Relaxed surfaces of AgTlCd2Se2S2 (Fmm2)

Miller indices refer to the conventional cell with roughly a = 8.5 Å, b = 8.5 Å, c = 12.0 Å. A slab's termination, or an adsorbate's site, needn't be the most stable one. Unless it was free, the lattice is the bulk crystal's, which may come from another functional.

A (001) slab (3 Ag, 6 Cd, 6 S, 6 Se and 3 Tl atoms), relaxed in r2SCAN with the first 12 atoms held:
24
Lattice="6.0361 0 0 -0.0173 6.036 0 0 0 30.8537" pbc="T T F"
Ag 3.009 3.018 11.442
Tl 0 0 11.706
Se 1.562 1.566 13.174
Se 4.457 4.47 13.174
Cd 3.018 0 14.745
Cd -0.009 3.018 14.745
S 4.49 1.541 16.151
S 1.528 4.495 16.151
Ag 0 0 17.416
Tl 3.009 3.018 17.68
Se 1.448 1.452 19.147
Se 4.571 4.584 19.147
Se 0.853 0.855 7.248
Se 5.166 5.181 7.248
Cd 3.018 0 8.741
Cd -0.009 3.018 8.741
S 4.504 1.527 10.198
S 1.514 4.509 10.198
Cd 3.018 0 20.727
Cd -0.009 3.018 20.727
S 4.662 1.37 22.169
S 1.357 4.666 22.169
Ag 3.009 3.018 22.404
Tl 0 0 24.194

A (001) slab (6 Ag, 12 Cd, 12 S, 12 Se and 6 Tl atoms), relaxed in r2SCAN with the first 28 atoms held:
48
Lattice="8.524 0 0 0 8.5485 0 0 0 32.3209" pbc="T T F"
S 4.262 2.092 11.645
S 0 2.183 11.645
S 0 6.366 11.645
S 4.262 6.457 11.645
Ag 0 0 12.909
Ag 4.262 4.274 12.909
Tl 4.262 0 13.174
Tl 0 4.274 13.174
Se 2.05 0 14.641
Se 6.474 0 14.641
Se 2.212 4.274 14.641
Se 6.312 4.274 14.641
Cd 2.131 2.137 16.212
Cd 6.393 2.137 16.212
Cd 2.131 6.411 16.212
Cd 6.393 6.411 16.212
S 0 2.092 17.618
S 4.262 2.183 17.618
S 4.262 6.366 17.618
S 0 6.457 17.618
Ag 4.262 0 18.883
Ag 0 4.274 18.883
Tl 0 0 19.147
Tl 4.262 4.274 19.147
Se 2.212 0 20.614
Se 6.312 0 20.614
Se 2.05 4.274 20.614
Se 6.474 4.274 20.614
Tl 0 0 8.304
Se 2.723 0 8.661
Se 5.801 0 8.661
Se 1.208 4.274 8.655
Se 7.316 4.274 8.655
Cd 2.125 2.17 10.235
Cd 6.399 2.17 10.235
Cd 2.125 6.378 10.235
Cd 6.399 6.378 10.235
Cd 2.215 2.133 22.278
Cd 6.309 2.133 22.278
Cd 2.215 6.416 22.278
Cd 6.309 6.416 22.278
S 0 2.341 23.544
S 0 6.207 23.544
Ag 4.262 4.274 23.614
S 4.262 1.922 23.705
S 4.262 6.627 23.705
Ag 0 0 23.776
Tl 0 4.274 25.615

A (001) slab (6 Ag, 12 Cd, 12 S, 12 Se and 6 Tl atoms), relaxed in r2SCAN with the first 28 atoms held:
48
Lattice="8.524 0 0 0 8.5485 0 0 0 32.3209" pbc="T T F"
S 4.262 2.092 11.645
S 0 2.183 11.645
S 0 6.366 11.645
S 4.262 6.457 11.645
Ag 0 0 12.909
Ag 4.262 4.274 12.909
Tl 4.262 0 13.174
Tl 0 4.274 13.174
Se 2.05 0 14.641
Se 6.474 0 14.641
Se 2.212 4.274 14.641
Se 6.312 4.274 14.641
Cd 2.131 2.137 16.212
Cd 6.393 2.137 16.212
Cd 2.131 6.411 16.212
Cd 6.393 6.411 16.212
S 0 2.092 17.618
S 4.262 2.183 17.618
S 4.262 6.366 17.618
S 0 6.457 17.618
Ag 4.262 0 18.883
Ag 0 4.274 18.883
Tl 0 0 19.147
Tl 4.262 4.274 19.147
Se 2.212 0 20.614
Se 6.312 0 20.614
Se 2.05 4.274 20.614
Se 6.474 4.274 20.614
Tl 0 0 7.978
Se 2.636 0 8.668
Se 5.888 0 8.668
Se 1.208 4.274 8.652
Se 7.316 4.274 8.652
Cd 2.107 2.158 10.228
Cd 6.417 2.158 10.228
Cd 2.107 6.391 10.228
Cd 6.417 6.391 10.228
Cd 2.222 2.135 22.274
Cd 6.302 2.135 22.274
Cd 2.222 6.414 22.274
Cd 6.302 6.414 22.274
S 0 2.342 23.534
S 0 6.207 23.534
S 4.262 1.925 23.707
Ag 4.262 4.274 23.684
S 4.262 6.623 23.707
Ag 0 0 23.757
Tl 0 4.274 25.603

A (010) slab (3 Ag, 6 Cd, 6 S, 6 Se and 3 Tl atoms), relaxed in r2SCAN with the first 8 atoms held:
24
Lattice="7.3382 0 0 -2.3874 6.939 0 0 0 25.1311" pbc="T T F"
Se 2.586 0.872 11.474
Ag 2.367 3.547 11.474
Se 4.967 4.21 11.474
Tl -2.281 6.863 11.474
S 6.2 0.812 13.566
Cd -1.045 3.363 13.611
Cd 1.43 6.833 13.611
S 1.337 4.281 13.657
Se 2.578 0.705 7.009
Se 5.123 4.272 7.009
Tl 2.899 3.167 7.717
Ag -2.037 6.689 7.869
Cd -1.095 3.418 9.244
Cd 1.363 6.862 9.244
S 1.299 4.309 9.324
S 6.137 0.857 9.445
Se 2.409 0.719 15.723
Tl 2.62 3.366 15.745
Se 5.054 4.427 15.723
Ag 7.011 0.233 15.904
Cd -0.791 3.064 17.389
Cd 1.796 6.69 17.389
S 1.401 4.236 17.822
S 6.234 0.788 18.203

A (102) slab (5 Ag, 10 Cd, 10 S, 10 Se and 5 Tl atoms), relaxed in r2SCAN with the first 12 atoms held:
40
Lattice="8.5485 0 0 4.2742 10.4088 0 0 0 26.6978" pbc="T T F"
Ag 8.548 6.842 11.943
Se 4.274 9.647 12.092
Tl 4.274 6.994 12.16
Se 8.548 9.515 12.185
Cd 2.137 0.074 13.425
Cd 6.411 0.074 13.425
S 2.092 2.626 13.354
S 6.457 2.626 13.354
Ag 4.274 3.352 14.389
Se 8.548 6.157 14.538
Tl 8.548 3.504 14.606
Se 4.274 6.024 14.631
Se 4.274 4.683 7.843
Se 8.548 4.857 7.894
S 6.416 8.772 8.253
S 10.681 8.772 8.253
Cd 6.337 6.264 8.582
Cd 10.76 6.264 8.582
Se 8.548 2.994 9.414
Ag 4.274 9.162 9.412
Se 4.274 2.911 9.472
Tl 8.548 9.105 9.523
Cd 2.116 3.506 10.974
Cd 6.432 3.506 10.974
S 6.38 6.03 11.124
S 10.717 6.03 11.124
Cd 6.391 7.162 15.754
Cd 10.706 7.162 15.754
S 6.591 9.672 15.833
S 10.506 9.672 15.833
Ag 4.274 10.129 16.192
Se 4.274 2.503 17.023
Se 8.548 2.648 17.158
Cd 2.271 3.986 17.56
Cd 6.277 3.986 17.56
Tl 8.548 10.01 17.925
S 6.213 6.366 18.245
S 10.884 6.366 18.245
Ag 8.548 6.631 18.336
Tl 4.274 8.434 18.753

A (100) slab (3 Ag, 6 Cd, 6 S, 6 Se and 3 Tl atoms), relaxed in r2SCAN with the first 8 atoms held:
24
Lattice="7.3453 0 0 -2.3709 6.9521 0 0 0 25.1359" pbc="T T F"
S 0.08 2.514 11.462
Ag 2.379 3.553 11.462
S 2.62 6.065 11.462
Tl -2.264 6.876 11.462
Se 3.787 2.546 13.512
Cd -1.037 3.37 13.593
Cd 1.45 6.846 13.593
Se -1.071 6.022 13.674
S 0.044 2.607 7.107
S 2.521 6.07 7.107
Ag 6.99 0.254 7.682
Tl 2.215 3.671 7.658
Cd -1.023 3.327 9.287
Se -1.027 5.99 9.282
Cd 1.495 6.846 9.287
Se 3.804 2.534 9.417
S 0.149 2.47 15.671
Tl 2.561 3.423 15.731
S 2.685 6.014 15.671
Ag -2.18 6.815 16.073
Cd 3.409 0.026 17.287
Cd 6.05 3.717 17.287
Se 3.763 2.563 17.931
Se -1.082 6.03 18.31

A (113) slab (4 Ag, 8 Cd, 8 S, 8 Se and 4 Tl atoms), relaxed in r2SCAN with the first 12 atoms held:
32
Lattice="6.0361 0 0 -2.9921 10.8471 0 0 0 27.3343" pbc="T T F"
S 1.481 3.753 11.397
Ag 3.027 5.736 11.604
Se 1.579 7.901 12.249
Cd 3.035 10.074 12.698
S 4.555 1.287 13.023
Tl 0 3.362 13.486
Se 4.474 5.477 13.848
Cd 0.009 7.554 14.36
S -1.528 9.562 14.721
Ag 3.009 0.697 14.928
Se 1.562 2.863 15.573
Cd 3.018 5.035 16.022
Se 2.272 3.885 7.599
S 1.366 8.312 7.885
Cd 2.736 6.336 8.447
Se 4.009 2.507 8.531
Ag 2.959 9.701 8.928
Cd 0.072 4.006 9.316
S -1.24 6.17 9.797
Tl 0.069 8.389 10.136
Se -1.428 10.579 10.533
Cd 3.178 1.927 11.023
S 1.576 7.128 16.312
Tl 3.065 9.161 16.93
Se 4.528 0.491 17.08
Cd -0.098 2.655 17.797
Ag -0.289 6.75 17.922
S 4.446 4.66 18.049
Cd 2.522 0.314 18.775
Se -1.498 8.776 19.048
S 1.449 2.285 19.695
Tl 2.099 5.012 19.698

A (112) slab (5 Ag, 10 Cd, 10 S, 10 Se and 5 Tl atoms), relaxed in r2SCAN with the first 8 atoms held:
40
Lattice="6.0361 0 0 0.0346 16.9844 0 0 0 23.1163" pbc="T T F"
Ag 6.053 12.601 11.446
S 4.555 2.169 11.586
Tl 6.036 4.294 11.634
Se 4.474 6.439 11.575
S 4.508 10.615 11.631
Cd 6.027 0.084 11.67
Cd 6.045 8.577 11.67
Se 4.606 14.85 11.655
Se 4.302 2.314 7.099
S 4.602 6.372 7.096
Se 4.476 10.695 7.265
S 4.452 14.81 7.341
Ag 5.344 0.091 7.758
Cd 5.724 4.257 7.898
Tl 5.655 8.441 7.883
Cd 5.745 12.852 8.06
Ag 3.208 6.195 9.175
Se 1.399 0.126 9.423
Cd 3.102 2.196 9.402
Tl 3.07 15.042 9.434
Cd 3.04 10.694 9.529
S 1.665 12.809 9.545
S 1.548 4.29 9.556
Se 1.637 8.43 9.552
Se 1.569 12.758 13.631
S 1.577 0.107 13.707
S 1.514 8.508 13.721
Ag 3.333 2.111 13.82
Se 1.564 4.183 13.794
Cd 3.014 14.946 13.787
Cd 3.032 6.452 13.894
Tl 3.087 10.524 13.853
Tl 5.696 0.107 15.327
Ag 5.625 8.347 15.298
Cd 5.646 12.765 15.304
Cd 5.547 4.352 15.399
S 4.526 14.94 15.863
S 4.352 6.376 15.997
Se 4.477 10.616 16.066
Se 4.425 2.13 16.24
